Relaxed structures: LiCaCl3

In LiCaCl3, a fraction x of the Cl atoms was replaced by Br. Every composition used one cell of 10 atoms with 6 of these sites, and the atoms and the lattice relaxed.

LiCaCl3 (R3c), relaxed in optB88-vdW (VASP):
{"group": "R3c", "cell": {"a": 6.65, "c": 18.079}, "sites": [["Ca", "6a", 0, 0, 0.301], ["Cl", "18b", 0.0373, 0.3421, 0.0686], ["Li", "6a", 0, 0, 0.0015]]}

LiCaCl3 (R3c), relaxed in MS0 (VASP):
{"group": "R3c", "cell": {"a": 6.695, "c": 18.351}, "sites": [["Ca", "6a", 0, 0, 0.3008], ["Cl", "18b", 0.0325, 0.3407, 0.0652], ["Li", "6a", 0, 0, 0.0117]]}

LiCaCl3 (R3c), relaxed in rev-vdW-DF2 (CP2K):
{"group": "R3c", "cell": {"a": 6.686, "c": 17.959}, "sites": [["Ca", "6a", 0, 0, 0.2012], ["Cl", "18b", 0.0111, 0.3752, 0.2641], ["Li", "6a", 0, 0, 0.4985]]}

Li2Ca2BrCl5 (P1), relaxed in PBEsol (our DFT code):
10
Lattice="3.2636 1.934 6.0082 -3.4252 1.9212 6.101 -0.0921 -3.8422 6.0507" pbc="T T T"
Ca -0.047 0.04 5.443
Cl 1.989 0.178 7.247
Cl -1.222 1.696 7.298
Br -0.988 -1.902 7.35
Li -0.194 0.047 9.128
Cl 1.144 -1.736 10.321
Cl -2.34 -0.191 10.349
Cl 0.745 2.016 10.33
Li -0.111 3.74 12.073
Ca -0.284 0.025 14.583

Li2Ca2Br3Cl3 (P1), relaxed in r2SCAN (our DFT code):
10
Lattice="3.3521 2.0291 6.2643 -3.5536 1.957 6.3986 -0.1631 -3.9608 6.3233" pbc="T T T"
Ca -0.085 -0.062 5.736
Cl 2.064 0.077 7.457
Br -1.108 -1.994 7.625
Br -1.28 1.785 7.647
Li -0.318 0.21 9.687
Br 1.075 -1.794 10.756
Cl -2.471 -0.131 10.752
Cl 0.817 2.14 10.758
Li -0.293 3.772 12.711
Ca -0.249 0.097 15.281

Li2Ca2Br3Cl3 (P1), relaxed in PBEsol (our DFT code):
10
Lattice="3.3362 1.9812 6.1616 -3.4991 1.9288 6.2677 -0.1267 -3.9308 6.2211" pbc="T T T"
Ca -0.072 -0.079 5.615
Cl 2.024 0.087 7.382
Br -1.026 -1.976 7.535
Br -1.268 1.744 7.511
Li -0.25 0.145 9.416
Br 1.121 -1.776 10.613
Cl -2.381 -0.179 10.583
Cl 0.815 2.092 10.578
Li -0.236 3.688 12.425
Ca -0.197 0.071 15.001

Li2Ca2Br3Cl3 (P1), relaxed in optB88-vdW (VASP):
10
Lattice="3.35 2.0125 6.2247 -3.5347 1.9494 6.3465 -0.1471 -3.9513 6.2821" pbc="T T T"
Ca -0.079 -0.069 5.685
Cl 2.053 0.092 7.438
Br -1.075 -1.999 7.588
Br -1.283 1.779 7.587
Li -0.285 0.19 9.578
Br 1.087 -1.781 10.697
Cl -2.423 -0.146 10.688
Cl 0.816 2.113 10.688
Li -0.269 3.74 12.598
Ca -0.226 0.091 15.169

Li2Ca2Br3Cl3 (P1), relaxed in HSE06 (our DFT code):
10
Lattice="3.3481 2.059 6.2994 -3.5846 1.9722 6.4578 -0.1935 -3.9687 6.3588" pbc="T T T"
Ca -0.101 -0.051 5.773
Li 3.236 1.855 6.393
Cl 2.073 0.075 7.454
Br -1.148 -1.999 7.652
Br -1.291 1.786 7.711
Li -0.375 0.263 9.837
Br 1.045 -1.783 10.803
Cl -2.534 -0.106 10.81
Cl 0.797 2.179 10.821
Ca -0.296 0.121 15.376

Li2Ca2Br3Cl3 (P1), relaxed in rev-vdW-DF2 (CP2K):
10
Lattice="3.3939 2.0091 6.1876 -3.5262 1.963 6.2737 -0.1061 -3.9745 6.2314" pbc="T T T"
Ca -0.059 -0.079 5.594
Cl 2.055 0.108 7.415
Br -1.003 -1.998 7.55
Br -1.267 1.767 7.526
Li -0.212 0.165 9.469
Br 1.169 -1.783 10.638
Cl -2.379 -0.196 10.614
Cl 0.846 2.129 10.605
Li -0.199 3.758 12.473
Ca -0.16 0.09 14.998

Li2Ca2Br5Cl (P1), relaxed in PBEsol (our DFT code):
10
Lattice="3.4327 1.9297 6.2653 -3.513 1.9404 6.306 -0.0311 -4.0565 6.3448" pbc="T T T"
Ca -0.048 -0.014 5.764
Li -3.376 1.938 6.302
Br -1.005 -2.001 7.635
Br 2.138 0.11 7.628
Cl -1.213 1.699 7.568
Li -0.103 -0.111 9.385
Br 1.225 -1.948 10.76
Br -2.335 -0.307 10.783
Br 0.847 1.945 10.752
Ca -0.147 -0.212 15.158

Li2Ca2Br5Cl (P1), relaxed in HSE06 (our DFT code):
10
Lattice="3.5032 1.9067 6.3971 -3.5683 1.9392 6.4227 -0.0044 -4.1479 6.5061" pbc="T T T"
Ca -0.051 -0.042 5.903
Li -3.402 1.92 6.502
Cl -1.229 1.752 7.642
Br -1.017 -2.044 7.796
Br 2.197 0.031 7.76
Li -0.065 -0.249 9.727
Br 0.905 1.921 10.931
Br 1.269 -2.085 10.974
Br -2.375 -0.337 10.982
Ca -0.112 -0.291 15.485

LiCaBr3 (R3c), relaxed in r2SCAN (our DFT code):
{"group": "R3c", "cell": {"a": 7.071, "c": 19.408}, "sites": [["Br", "18b", 0.0094, 0.3644, 0.2651], ["Ca", "6a", 0, 0, 0.1959], ["Li", "6a", 0, 0, 0.0007]]}

LiCaBr3 (R3c), relaxed in PBEsol (our DFT code):
{"group": "R3c", "cell": {"a": 6.991, "c": 19.08}, "sites": [["Br", "18b", 0.0353, 0.3424, 0.0694], ["Ca", "6a", 0, 0, 0.3034], ["Li", "6a", 0, 0, 0.4964]]}

LiCaBr3 (R3c), relaxed in HSE06 (our DFT code):
{"group": "R3c", "cell": {"a": 7.097, "c": 19.437}, "sites": [["Br", "18b", 0.0325, 0.3437, 0.0681], ["Ca", "6a", 0, 0, 0.3036], ["Li", "6a", 0, 0, 0.0003]]}

LiCaBr3 (R3c), relaxed in rev-vdW-DF2 (CP2K):
{"group": "R3c", "cell": {"a": 7.086, "c": 19.153}, "sites": [["Br", "18b", 0.0366, 0.3427, 0.0693], ["Ca", "6a", 0, 0, 0.3013], ["Li", "6a", 0, 0, 0.4988]]}
